Relaxed point defects in CsAuSnS3 (P4/mcc)

Each is one defect in a periodic cell, named by the atoms that it adds and removes. Nearby atoms may have rearranged, and its site needn't be the most stable one. Unless it was free, the lattice is the bulk crystal's, which may come from another functional.

S in place of one Au atom (Au15Cs16S49Sn16, charge +1), loosely relaxed in r2SCAN+rVV10:
96
Lattice="8.6436 8.6436 0 -8.6436 8.6436 0 0 0 18.9299" pbc="T T T"
S 5.533 7.324 -0.001
S -5.499 9.985 0.042
S 3.169 10.02 0.005
S 1.307 14.205 0.019
S 1.351 5.632 0.08
S -1.257 3.21 0.157
Sn -4.268 8.634 1.711
Sn 4.365 8.682 1.702
Sn -0.05 12.997 1.699
Sn -0.092 4.631 1.783
Cs 4.256 4.31 1.893
Cs 4.272 12.96 1.908
S -2.8 10.081 2.921
S 1.362 11.495 2.905
S -5.757 7.246 2.959
S 2.884 7.296 2.958
S 5.855 10.074 2.952
S -1.49 14.429 2.959
S -1.562 5.96 3.096
S 1.098 3.124 3.382
Au -1.698 4.313 4.734
S 2.134 4.315 4.726
Au -4.263 7.111 4.731
Au 4.378 7.141 4.73
Cs 0.023 8.769 4.727
Au -4.257 10.148 4.722
Au 4.371 10.179 4.734
Au -1.579 12.943 4.737
Au 1.481 12.935 4.718
Cs 0.024 17.139 4.734
S 1.107 5.509 6.079
S -1.545 2.666 6.373
S -2.787 7.215 6.519
S 5.833 7.206 6.532
S -5.757 9.994 6.49
S 2.877 10.042 6.506
S -1.474 11.465 6.523
S 1.386 14.388 6.522
Cs 4.27 4.328 7.555
Cs 4.292 12.965 7.564
Sn -0.075 4.001 7.68
Sn 4.368 8.651 7.747
Sn -4.283 8.61 7.756
Sn -0.026 12.911 7.759
S -1.237 5.424 9.309
S 1.369 3.002 9.382
S 3.143 7.298 9.421
S -5.484 7.273 9.451
S -3.119 9.971 9.46
S 5.542 9.973 9.47
S 1.327 11.72 9.453
S -1.364 14.089 9.47
Cs -0.01 8.597 10.207
Cs 0 17.17 10.197
Sn 0.054 4.261 11.078
Sn -4.319 8.632 11.137
Sn 4.318 8.63 11.132
Sn 0.001 12.912 11.146
Cs -4.276 12.936 11.391
Cs 4.327 12.954 11.396
S -1.369 2.848 12.39
S 1.425 5.744 12.366
S -2.841 7.243 12.422
S 5.781 7.242 12.428
S -5.829 10.024 12.381
S 2.828 10.017 12.402
S -1.377 11.441 12.448
S 1.386 14.426 12.396
Cs 0.008 0.026 14.182
Au -1.46 4.317 14.193
Au 1.515 4.314 14.202
Au -4.334 7.142 14.202
Au 4.292 7.141 14.208
Cs 0.009 8.618 14.207
Au -4.359 10.156 14.178
Au 4.315 10.156 14.184
Au -1.498 12.97 14.194
Au 1.514 12.965 14.197
S -1.379 14.497 15.942
S 1.412 2.888 16.04
S -1.376 5.787 15.995
S -5.817 7.275 15.988
S 2.823 7.276 16.006
S -2.866 10.052 15.956
S 5.809 10.06 15.963
S 1.381 11.506 15.998
Cs -4.326 4.34 17.003
Cs 4.356 4.358 16.991
Sn 4.336 8.665 17.249
Sn -0.008 13.019 17.243
Sn 0.034 4.374 17.318
Sn -4.323 8.66 17.255
Cs -0.003 0.046 18.168
Cs 0.009 8.764 18.217
S -3.099 7.311 18.915
S -1.388 11.839 18.906

S in place of one Au atom (Au15Cs16S49Sn16, charge +3), loosely relaxed in r2SCAN+rVV10:
96
Lattice="8.6436 8.6436 0 -8.6436 8.6436 0 0 0 18.9299" pbc="T T T"
S 3.145 9.792 0.047
S 5.585 7.161 0.072
S -1.275 11.795 0.052
S 1.375 14.226 0.084
S -5.399 9.783 0.205
Sn -0.124 4.838 1.466
Cs 4.363 12.735 1.624
Sn -4.024 8.364 1.658
Sn 4.381 8.496 1.741
Sn 0.062 12.976 1.75
Cs -4.189 12.775 1.948
S -1.545 6.196 2.841
S -2.582 9.815 2.917
S 5.875 9.951 2.941
S 1.268 3.473 3.045
S 2.948 7.062 3.018
S 1.528 11.578 3.018
S -1.421 14.357 3.032
S -5.291 6.92 3.118
Au -1.966 4.779 4.642
Cs 0.293 8.769 4.59
Au -4.003 9.704 4.734
Au 4.416 10.135 4.733
Cs 0.072 17.099 4.666
S 0.227 3.586 4.766
Au 4.439 7.061 4.787
Au -1.512 12.834 4.78
Au 1.506 13.018 4.828
Au -3.737 6.919 4.872
S 1.008 5.119 5.989
S -2.153 3.178 6.432
S -5.568 9.717 6.433
S 2.951 10.05 6.537
S 5.92 7.212 6.559
S -1.442 11.373 6.581
S 1.239 14.464 6.617
S -2.515 7.165 6.837
Cs 4.186 4.286 7.388
Sn 4.466 8.666 7.776
Sn -0.522 4.257 7.852
Sn -0.161 12.965 7.854
Sn -4.132 8.592 7.969
Cs 3.92 13.046 7.964
Cs 0.155 8.733 8.675
S 1.073 3.133 9.278
S 3.219 7.345 9.445
S 5.606 10.045 9.46
S -1.543 14.193 9.457
S -1.421 5.674 9.587
S -5.426 7.354 9.608
S -3.006 10.006 9.605
S 1.131 11.823 9.632
Cs 0.045 17.219 10.248
Sn 4.435 8.659 11.149
Sn -0.043 4.334 11.179
Cs 4.237 4.355 11.234
Sn -0.254 13.066 11.236
Sn -4.247 8.704 11.313
Cs 4.21 13.029 11.66
S -1.427 2.807 12.384
S 1.434 5.736 12.408
S 5.902 7.201 12.365
S -5.836 10.105 12.424
S 1.212 14.565 12.404
S 3.013 10.019 12.491
S -2.843 7.253 12.582
S -1.625 11.659 12.599
Cs 0.071 8.754 13.866
Au -1.485 4.33 14.132
Cs -0.007 0.058 14.235
Au 1.568 4.257 14.188
Au 4.439 7.07 14.166
Au -4.374 10.225 14.224
Au 1.342 13.099 14.194
Au -4.41 7.173 14.291
Au 4.492 10.043 14.277
Au -1.647 13.194 14.338
S -1.367 5.894 15.839
S 2.923 7.181 15.925
S 1.435 2.84 16.024
S -2.873 10.042 15.979
S 1.304 11.597 15.956
S -5.911 7.286 16.056
S 5.9 9.935 16.12
S -1.41 14.632 16.144
Cs 4.323 12.925 16.78
Sn 0.062 4.458 17.097
Cs -4.279 12.921 17.069
Sn -4.309 8.601 17.241
Sn 4.393 8.49 17.302
Sn 0.001 13.085 17.313
Cs 0.026 8.814 17.794
Cs 0 0.088 18.274
S 1.398 5.752 18.787
S -2.967 7.165 18.751
S -1.258 3.332 18.894

S in place of one Au atom (Au15Cs16S49Sn16, charge -1), loosely relaxed in r2SCAN+rVV10:
96
Lattice="8.6436 8.6436 0 -8.6436 8.6436 0 0 0 18.9299" pbc="T T T"
S 5.51 7.329 0.007
S -5.543 10.005 0.011
S -1.327 11.724 0.01
Cs 0.049 8.56 0.704
Cs 0.001 17.216 0.764
Sn -0.046 4.203 1.596
Sn -4.342 8.658 1.685
Sn 4.338 8.708 1.678
Sn 0.01 12.931 1.682
Cs -4.284 4.363 1.935
Cs 4.238 4.338 2.056
S 1.365 2.644 2.831
S -1.289 5.785 2.877
S -5.83 7.256 2.949
S 2.845 7.334 2.937
S -1.37 14.44 2.939
S -2.845 10.02 2.965
S 5.836 10.09 2.951
S 1.423 11.474 2.961
S 1.741 3.902 4.44
Au -1.339 4.361 4.7
Au -4.343 7.09 4.732
Au 4.325 7.199 4.725
Cs -0.027 8.635 4.739
Au 4.354 10.191 4.744
Au -1.495 12.972 4.735
Au 1.527 12.959 4.745
Cs -0.03 0.052 4.811
Au -4.317 10.079 4.762
S -1.345 2.952 6.544
S -2.85 7.174 6.514
S 5.786 7.273 6.532
S -5.809 9.907 6.545
S 2.842 10.051 6.506
S -1.419 11.509 6.535
S 1.398 14.447 6.523
S 1.296 6.187 6.731
Cs 4.133 4.327 7.264
Cs 4.337 12.927 7.578
Sn 0.022 4.529 7.737
Sn -4.333 8.537 7.821
Sn 4.274 8.631 7.811
Sn -0.018 12.988 7.8
Cs 0.021 0.105 8.818
Cs -0.029 8.654 8.831
S 1.347 3.238 9.41
S -1.411 5.525 9.524
S -5.53 7.231 9.532
S 3.098 7.306 9.505
S -3.168 9.938 9.476
S 5.488 9.971 9.485
S 1.314 11.795 9.49
S -1.347 14.204 9.47
Sn 0.003 4.345 11.138
Cs 4.304 4.309 11.234
Sn -4.333 8.612 11.197
Sn 4.319 8.615 11.192
Sn -0.032 12.994 11.179
Cs 4.329 12.935 11.429
S -1.355 2.803 12.373
S 1.42 5.803 12.415
S 5.796 7.194 12.43
S 2.839 10.028 12.434
S -5.811 10.055 12.401
S -1.449 11.516 12.415
S 1.399 14.441 12.434
S -2.873 7.22 12.481
Au -1.495 4.277 14.157
Au 1.568 4.295 14.167
Au -4.379 7.136 14.24
Au 4.321 7.094 14.216
Cs -0.014 8.639 14.184
Au -4.342 10.193 14.191
Au 4.336 10.156 14.197
Au 1.503 12.946 14.201
Au -1.557 12.977 14.212
Cs -0.016 17.265 14.177
S 1.456 2.787 15.927
S -1.385 5.765 15.935
S 2.849 7.25 16.002
S -5.865 7.266 16.016
S -2.869 10.071 15.979
S 5.829 10.056 15.966
S 1.4 11.454 15.972
S -1.41 14.43 16.014
Cs -4.329 4.342 16.962
Sn 0.007 4.246 17.146
Cs 4.32 4.333 17.091
Sn -4.362 8.679 17.223
Sn 4.343 8.665 17.218
Sn -0.005 12.924 17.226
S -1.376 3.041 18.81
S 1.333 5.406 18.874
S -3.155 7.332 18.913
S 3.153 10.032 18.902
S 1.347 14.116 18.919

S in place of one Au atom (Au15Cs16S49Sn16, charge +2, atomic moments summing to 0.8 μB), relaxed in r2SCAN+rVV10:
96
Lattice="8.6436 8.6436 0 -8.6436 8.6436 0 0 0 18.9299" pbc="T T T"
S -1.238 3.275 0.007
S 5.561 7.206 0.047
S 3.121 9.841 0.038
S -1.23 11.794 0.052
S 1.419 14.207 0.065
S -5.443 9.85 0.155
Sn -0.09 4.751 1.556
Sn -4.136 8.44 1.702
Sn 4.352 8.533 1.733
Cs 4.354 12.799 1.697
Sn 0.104 12.983 1.754
Cs -4.104 12.859 1.905
S -1.542 6.066 2.922
S -2.676 9.882 2.93
S 5.834 9.97 2.949
S 2.941 7.093 3.025
S 1.53 11.567 3.042
S -1.355 14.401 3.01
S 1.436 3.441 3.078
S -5.465 6.992 3.086
Cs 0.178 8.774 4.545
Au -1.937 4.6 4.686
Au -4.133 9.883 4.728
Au 4.36 10.15 4.731
Cs 0.069 17.092 4.689
S 0.502 3.5 4.845
Au -3.924 6.922 4.842
Au 4.447 7.081 4.785
Au -1.495 12.886 4.762
Au 1.53 13.032 4.838
S 1.1 5.136 6.039
S -2.018 3.017 6.47
S -5.658 9.861 6.468
S 2.904 10.043 6.541
S 5.921 7.243 6.564
S -1.425 11.414 6.556
S 1.256 14.488 6.62
S -2.615 7.189 6.744
Cs 4.28 4.31 7.431
Sn -0.433 4.188 7.843
Sn 4.444 8.679 7.777
Sn -0.132 12.976 7.838
Cs 3.99 13.053 7.843
Sn -4.194 8.623 7.885
Cs 0.073 8.742 8.666
S 1.14 3.105 9.342
S 3.193 7.336 9.438
S -1.395 5.628 9.536
S 5.569 10.036 9.493
S -1.517 14.17 9.473
S -5.46 7.35 9.55
S -3.051 10.016 9.559
S 1.172 11.818 9.593
Cs 0.009 17.178 10.222
Sn -0.032 4.338 11.176
Sn 4.388 8.645 11.16
Sn -4.268 8.685 11.245
Sn -0.206 13.031 11.223
Cs 4.275 4.339 11.274
Cs 4.223 13.015 11.57
S -1.422 2.828 12.404
S 1.433 5.762 12.4
S 5.868 7.203 12.384
S -5.828 10.078 12.412
S 1.246 14.535 12.397
S -2.861 7.249 12.531
S 2.956 10.022 12.482
S -1.583 11.62 12.574
Cs 0.022 8.731 13.914
Cs -0.007 0.032 14.209
Au -1.482 4.333 14.168
Au 1.573 4.291 14.187
Au 4.402 7.066 14.18
Au -4.364 10.196 14.212
Au 1.408 13.065 14.184
Au -4.407 7.156 14.257
Au 4.439 10.09 14.263
Au -1.608 13.142 14.322
S -1.354 5.872 15.898
S 2.894 7.196 15.942
S 1.455 2.859 16.014
S -5.894 7.278 16.035
S -2.873 10.024 15.981
S 1.353 11.572 15.956
S 5.874 9.96 16.085
S -1.36 14.594 16.114
Cs -4.303 4.312 16.853
Cs -4.238 12.947 17.037
Sn 0.072 4.43 17.164
Sn 4.362 8.537 17.287
Sn -4.324 8.61 17.262
Sn 0.047 13.062 17.305
Cs -0.014 8.778 17.865
Cs -0.006 0.028 18.222
S 1.397 5.721 18.845
S -3.026 7.208 18.821

S in place of one Sn atom (Au16Cs16S49Sn15, charge +2), relaxed in r2SCAN+rVV10:
96
Lattice="8.6436 8.6436 0 -8.6436 8.6436 0 0 0 18.9299" pbc="T T T"
S -1.125 3.146 0.085
S 1.142 5.495 0.087
S -1.359 11.806 0.058
S 1.369 14.12 0.056
S 5.526 7.306 0.19
S 3.111 9.978 0.191
S 0.008 4.318 1.395
Sn -4.325 8.643 1.669
Sn 0.007 12.962 1.767
Sn 4.319 8.642 1.898
Cs 4.283 12.949 1.942
Cs -4.273 12.983 1.943
S 1.184 3.089 2.532
S -1.169 5.545 2.534
S -5.77 7.226 2.941
S -2.882 10.057 2.945
S 1.42 11.503 3.026
S -1.408 14.425 3.02
S 2.859 7.189 3.109
S 5.784 10.094 3.105
Au -1.464 4.237 4.42
Au 1.475 4.392 4.421
Au -4.253 7.12 4.694
Cs 0.006 8.713 4.732
Au -4.401 10.161 4.697
Cs -0.008 17.213 4.725
Au -1.515 12.934 4.794
Au 1.519 12.995 4.801
Au 4.366 7.118 4.876
Au 4.279 10.167 4.873
S -1.456 2.919 6.31
S 1.456 5.716 6.306
S -2.798 7.268 6.489
S -5.853 10.015 6.495
S -1.383 11.457 6.579
S 1.377 14.472 6.586
S 5.84 7.278 6.661
S 2.804 10.01 6.657
Cs -4.31 12.957 7.541
Cs 4.308 12.971 7.542
Sn 0 4.32 7.622
Sn -4.322 8.641 7.735
Sn -0.004 12.961 7.828
Sn 4.32 8.644 7.905
S 1.335 3.147 9.329
S -1.337 5.497 9.323
S -5.461 7.268 9.44
S -3.181 10.017 9.437
S 1.367 11.803 9.527
S -1.373 14.119 9.529
S 3.139 7.299 9.6
S 5.5 9.985 9.605
Cs 0.031 17.25 9.687
Cs -0.036 8.674 9.779
Sn -0.003 4.323 11.026
Sn -4.322 8.644 11.128
Sn -0.001 12.962 11.208
Sn 4.318 8.64 11.303
Cs -4.327 4.334 11.377
Cs -4.32 12.949 11.376
S -1.365 2.853 12.349
S 1.36 5.801 12.34
S -2.816 7.262 12.389
S -5.827 10.024 12.391
S -1.412 11.49 12.474
S 1.41 14.434 12.472
S 2.955 10.094 12.647
S 5.674 7.187 12.653
Au -1.521 4.315 14.138
Au 1.525 4.342 14.13
Cs 8.623 8.634 14.082
Cs 0.016 8.652 14.094
Au -4.297 7.132 14.176
Au -4.347 10.152 14.178
Au 1.504 12.931 14.241
Au -1.501 12.993 14.244
Au 4.168 7.12 14.424
Au 4.457 10.153 14.422
S 1.508 2.861 15.924
S -1.497 5.789 15.937
S -5.803 7.251 15.945
S -2.842 10.031 15.948
S 1.355 11.44 16.022
S -1.346 14.483 16.024
S 5.896 9.998 16.248
S 2.736 7.276 16.255
Sn 0.008 4.323 17.015
Cs -4.221 12.969 17.02
Cs 4.231 12.958 17.017
Sn -4.324 8.641 17.217
Sn 0.005 12.962 17.294
Sn 4.316 8.641 17.466
Cs -0.041 8.765 18.145
Cs 0.035 17.159 18.145
S -3.126 7.3 18.906
S -5.522 9.984 18.903

S in place of one Sn atom (Au16Cs16S49Sn15, charge +1, atomic moments summing to 0.7 μB), loosely relaxed in r2SCAN+rVV10:
96
Lattice="8.6436 8.6436 0 -8.6436 8.6436 0 0 0 18.9299" pbc="T T T"
S -3.159 7.215 0.045
S 5.522 7.267 0.049
S -5.542 9.907 0.007
S -1.398 11.889 0.011
S 1.291 14.26 0.033
S 3.103 9.93 0.105
S -0.926 3.546 0.288
Sn -4.348 8.582 1.714
Sn -0.076 13.071 1.722
Cs 4.249 4.274 1.824
S -0.027 4.669 1.795
Sn 4.322 8.573 1.789
Cs 4.22 12.883 1.839
S 1.084 3.263 2.815
S -2.903 10.035 2.948
S 5.809 10.053 2.934
S -1.498 5.478 3.028
S -5.775 7.148 2.991
S 1.311 11.57 2.965
S -1.546 14.48 2.979
S 2.878 7.164 3.066
Cs -8.626 8.651 4.491
Au 1.388 4.53 4.714
Au -4.256 7.063 4.74
Cs 0.008 8.697 4.745
Au -4.391 10.121 4.72
Au 1.451 13.053 4.74
Au -1.621 4.024 4.805
Au 4.406 7.103 4.809
Au 4.373 10.17 4.754
Au -1.592 12.991 4.757
S -2.791 7.224 6.524
S -5.84 9.979 6.522
S 2.906 10.036 6.544
S -1.416 11.504 6.528
S 1.352 14.502 6.547
S 1.34 5.818 6.615
S 5.894 7.267 6.581
S -1.38 2.697 6.667
Cs 4.298 4.31 7.499
Cs 4.294 12.974 7.547
Sn -4.308 8.601 7.764
Sn 4.37 8.644 7.82
Sn -0.03 12.983 7.792
Sn -0.015 4.282 7.855
Cs -8.612 8.612 8.579
S -3.126 9.959 9.44
S 1.343 11.771 9.441
S -1.372 5.477 9.514
S -5.508 7.286 9.481
S 3.147 7.252 9.451
S -1.321 14.172 9.535
S 1.309 3.087 9.554
S 5.555 9.908 9.586
Cs 0.014 8.625 10.15
Sn -0.035 4.302 11.224
Sn 4.308 8.539 11.196
Sn -4.307 8.628 11.152
Sn 0.042 12.949 11.173
Cs -4.314 12.91 11.314
Cs 4.318 12.879 11.369
S 1.415 5.792 12.432
S -2.834 7.193 12.394
S 2.8 9.939 12.439
S -1.382 11.469 12.418
S 5.702 7.121 12.536
S -5.709 10.049 12.471
S 1.486 14.335 12.486
S -1.44 2.905 12.561
Cs 0.026 17.254 13.906
Au 1.519 4.32 14.228
Au -4.319 7.085 14.178
Cs -0.064 8.641 14.173
Au -4.213 10.092 14.237
Au -1.466 12.985 14.176
Au -1.504 4.427 14.304
Au 4.196 7.031 14.298
Au 4.241 10.042 14.253
Au 1.543 12.841 14.259
S -1.321 14.509 15.926
S 1.372 2.846 16.021
S -5.819 7.214 15.95
S 5.763 9.958 16.009
S -1.351 5.893 16.093
S 2.728 7.315 16.06
S -2.776 9.905 16.051
S 1.358 11.431 16.093
Cs -4.181 12.873 16.821
Cs 4.34 12.943 16.947
Sn 0.315 4.612 17.25
Sn -4.333 8.554 17.268
Sn 0.003 13.027 17.268
Sn 4.308 8.629 17.361
Cs -0.064 0.103 18.009
Cs -0.112 8.77 18.304
S 1.909 5.948 18.435

Cs in place of one S atom (Au16Cs17S47Sn16, charge +1), loosely relaxed in r2SCAN+rVV10:
96
Lattice="8.6436 8.6436 0 -8.6436 8.6436 0 0 0 18.9299" pbc="T T T"
S -2.059 2.993 0.003
Cs 2.522 5.797 -0.002
S -3.143 6.978 0.002
S 5.758 7.311 0.004
Cs -0.308 9.153 0.007
S 3.135 9.696 -0.001
S -5.178 9.905 0.003
S -1.702 12.234 0
S 1.185 14.36 0.004
Sn -0.732 4.528 1.445
Sn -4.198 8.406 1.708
Sn 4.563 8.626 1.722
Sn -0.22 13.241 1.697
Cs 3.952 12.804 1.928
S 1.095 3.257 2.425
Cs -4.21 12.647 2.522
S 0.997 11.5 2.805
S -2.605 9.723 2.908
S -5.792 7.191 2.999
S 3.095 7.21 3.003
S 5.872 10.14 3.016
S -1.92 5.793 3.108
S -1.504 14.669 3.121
Au 1.27 4.452 4.415
Au 1.412 12.895 4.628
Cs 0.118 8.535 4.743
Cs -8.467 8.799 4.685
Au -4.061 9.965 4.719
Au -1.675 4.218 4.794
Au -4.3 7.019 4.794
Au 4.55 7.148 4.809
Au 4.349 10.174 4.764
Au -1.526 13.092 4.847
S 1.436 5.673 6.385
S -5.612 10.071 6.445
S 1.477 14.368 6.43
S 2.855 10.01 6.529
S -1.344 11.474 6.511
S -1.331 2.742 6.558
S -2.776 7.189 6.555
S 5.991 7.331 6.612
Cs -4.244 13.013 7.55
Cs -4.279 4.294 7.564
Sn 0.075 4.26 7.758
Sn -4.236 8.637 7.782
Sn 4.4 8.677 7.783
Sn 0.08 12.943 7.767
Cs 0.078 8.624 9.344
Cs 0 0.023 9.46
S 1.476 3.153 9.466
S -1.255 5.443 9.468
S -5.459 7.311 9.467
S 3.245 7.288 9.469
S -3.077 10.001 9.471
S 5.509 10.082 9.465
S 1.438 11.786 9.47
S -1.26 14.123 9.464
Sn 0.076 4.26 11.176
Sn -4.235 8.632 11.156
Sn 4.401 8.681 11.151
Sn 0.075 12.945 11.167
Cs -4.28 4.294 11.365
Cs -4.246 13.013 11.379
S 5.995 7.331 12.316
S -1.332 2.742 12.373
S -2.782 7.18 12.385
S 2.866 10.017 12.412
S -1.352 11.487 12.431
S -5.61 10.07 12.491
S 1.476 14.372 12.499
S 1.44 5.668 12.551
Au -1.676 4.216 14.138
Au -4.306 7.017 14.146
Au 4.555 7.148 14.12
Au -1.529 13.108 14.091
Cs 0.116 8.539 14.167
Cs -8.465 8.796 14.235
Au -4.058 9.963 14.216
Au 4.363 10.177 14.174
Au 1.41 12.9 14.302
Au 1.27 4.446 14.519
S -1.922 5.791 15.823
S -1.501 14.681 15.823
S -5.797 7.196 15.941
S 3.099 7.209 15.925
S 5.884 10.137 15.923
S -2.6 9.721 16.026
S 0.996 11.503 16.124
Cs -4.209 12.647 16.406
S 1.094 3.256 16.51
Cs 3.952 12.803 17.002
Sn -4.196 8.408 17.226
Sn 4.566 8.623 17.21
Sn -0.217 13.243 17.237
Sn -0.735 4.529 17.488
Cs 0.172 0.43 18.888

Cs in place of one S atom (Au16Cs17S47Sn16, charge +3), relaxed in r2SCAN+rVV10:
96
Lattice="8.6436 8.6436 0 -8.6436 8.6436 0 0 0 18.9299" pbc="T T T"
S -2.026 2.807 0.005
S -3.016 7.155 0.034
S 5.723 7.32 0.021
S 3.233 9.95 0.022
S -5.196 10.015 0.032
S -1.764 12.177 0.01
S 1.147 14.215 0.06
Sn -4.123 8.589 1.727
Sn 4.516 8.664 1.669
Sn -0.294 13.125 1.739
Cs 3.851 12.956 1.916
Sn -1.182 3.363 2.237
Cs -4.351 12.819 2.251
S 1.115 2.826 2.578
S 1.013 11.43 2.824
S 2.98 7.338 2.907
S -2.606 9.979 2.942
S -1.817 5.531 3.015
S -5.697 7.322 2.99
S 5.958 10.071 3.123
S -1.563 14.588 3.139
Au 1.351 4.185 4.472
Cs 0.047 8.515 4.621
Au 1.39 12.835 4.647
Au 4.417 7.256 4.733
Au -4.086 10.164 4.737
Au -4.217 7.164 4.781
Cs -8.374 8.593 4.767
Au 4.38 10.316 4.803
Au -1.629 4.205 4.942
Au -1.581 13.008 4.853
S 1.472 5.605 6.306
S 5.868 7.401 6.529
S -5.593 10.136 6.504
S 2.857 10.119 6.519
S -1.338 11.427 6.54
S 1.48 14.301 6.452
S -2.729 7.28 6.562
S -1.279 2.729 6.693
Cs -4.245 4.394 7.608
Cs -4.18 13.064 7.58
Sn 0.199 4.244 7.827
Sn -4.161 8.74 7.834
Sn 4.372 8.755 7.824
Sn 0.094 12.884 7.811
Cs 0.063 8.641 8.54
Cs -8.571 8.627 8.807
S 1.575 3.095 9.507
S -1.07 5.523 9.501
S -5.403 7.425 9.508
S 3.159 7.414 9.5
S -2.944 10.037 9.533
S 5.573 10.073 9.5
S 1.419 11.692 9.509
S -1.193 14.14 9.492
Sn 0.201 4.259 11.19
Sn -4.17 8.722 11.215
Sn 4.356 8.767 11.189
Sn 0.091 12.9 11.201
Cs -4.236 4.393 11.279
Cs -4.189 13.084 11.341
S -1.328 2.792 12.309
S -2.823 7.211 12.504
S 5.817 7.379 12.476
S -5.554 10.188 12.512
S 2.89 10.192 12.464
S -1.401 11.549 12.5
S 1.538 14.291 12.514
S 1.508 5.602 12.683
Cs -8.384 8.609 13.93
Cs 0.063 8.619 14.022
Au -1.639 4.284 14.057
Au -4.358 7.147 14.247
Au 4.418 10.338 14.177
Au -1.564 13.163 14.161
Au 4.353 7.265 14.26
Au -4.039 10.148 14.263
Au 1.409 12.847 14.324
Au 1.375 4.173 14.492
S 5.99 10.055 15.854
S -1.494 14.716 15.903
S -1.767 5.594 16.01
S -2.565 9.909 16.048
S -5.806 7.376 16.058
S 2.924 7.365 16.089
S 0.999 11.462 16.147
S 1.122 2.809 16.365
Cs -4.308 12.828 16.641
Sn -1.172 3.385 16.694
Cs 3.855 12.979 17.015
Sn -4.13 8.578 17.261
Sn 4.509 8.663 17.296
Sn -0.27 13.171 17.252
Cs -8.326 8.77 18.593
Cs -0.196 9.319 18.806
Cs 1.131 5.619 18.913

Cs in place of one S atom (Au16Cs17S47Sn16, charge -1), relaxed in r2SCAN+rVV10:
96
Lattice="8.6436 8.6436 0 -8.6436 8.6436 0 0 0 18.9299" pbc="T T T"
Cs 2.56 5.514 0.005
S -3.176 7.07 -0.001
S 5.754 7.273 -0.001
Cs -0.25 9.08 0.007
S 3.171 9.737 0.001
S -1.654 12.218 0.001
Sn -0.507 5.305 1.739
Sn -4.299 8.452 1.689
Sn 4.529 8.576 1.706
Sn -0.172 13.255 1.681
Cs 4.088 12.822 1.872
S 1.014 3.367 2.489
Cs -4.232 12.639 2.627
S 1.086 11.522 2.766
S -2.648 9.695 2.895
S 5.914 10.092 2.907
S -5.832 7.174 2.993
S 3.063 7.179 2.993
S -1.484 14.614 3.151
S -2.106 5.575 3.631
Au 1.291 4.451 4.507
Cs -8.444 8.784 4.573
Au 1.49 12.88 4.616
Cs 0.043 8.402 4.706
Au -4.103 9.969 4.709
Au 4.417 10.199 4.686
Au -4.355 7.037 4.81
Au 4.518 7.163 4.802
Au -1.464 13.02 4.853
Au -1.691 3.848 5.073
S 2.858 10.06 6.407
S -5.683 10.177 6.4
S 1.438 5.655 6.487
S -1.298 11.401 6.516
S 1.541 14.301 6.456
S -2.887 7.283 6.632
S 5.933 7.378 6.627
S -1.141 2.375 6.792
Cs -4.181 13.048 7.532
Cs -4.177 4.288 7.552
Sn 0.196 4.084 7.775
Sn -4.381 8.724 7.785
Sn 4.293 8.704 7.764
Sn 0.163 12.837 7.763
Cs 8.495 8.68 9.426
S 1.675 3.055 9.464
S -1.186 5.238 9.46
S 3.13 7.327 9.463
S -5.597 7.392 9.468
S -3.202 10.088 9.462
S 5.389 10.083 9.465
S 1.493 11.632 9.462
S -1.154 14.036 9.468
Cs -0.15 8.502 9.575
Sn 0.192 4.083 11.148
Sn -4.381 8.729 11.144
Sn 4.294 8.701 11.164
Sn 0.168 12.835 11.166
Cs -4.175 4.29 11.377
Cs -4.182 13.048 11.4
S -1.14 2.371 12.132
S -2.877 7.29 12.29
S 5.931 7.376 12.305
S 1.429 5.662 12.432
S -1.293 11.39 12.408
S 2.854 10.056 12.518
S -5.679 10.18 12.534
S 1.544 14.293 12.48
Au -1.691 3.844 13.852
Au -4.342 7.04 14.115
Au 4.516 7.162 14.129
Au -1.462 13.007 14.074
Cs 0.049 8.399 14.246
Au -4.097 9.973 14.222
Au 4.411 10.198 14.241
Cs -8.445 8.774 14.344
Au 1.491 12.87 14.317
Au 1.288 4.459 14.414
S -2.106 5.572 15.294
S -1.484 14.603 15.773
S -5.826 7.175 15.927
S 3.064 7.176 15.94
S -2.644 9.696 16.037
S 5.911 10.09 16.018
S 1.086 11.513 16.167
Cs -4.235 12.638 16.307
S 1.01 3.37 16.428
Cs 4.087 12.823 17.056
Sn -0.507 5.307 17.189
Sn -4.298 8.452 17.238
Sn 4.528 8.576 17.224
Sn -0.173 13.249 17.247
Cs -0.131 0.934 18.927
S -1.708 3.891 18.927
S -5.33 9.937 18.928
S 1.129 14.499 18.927
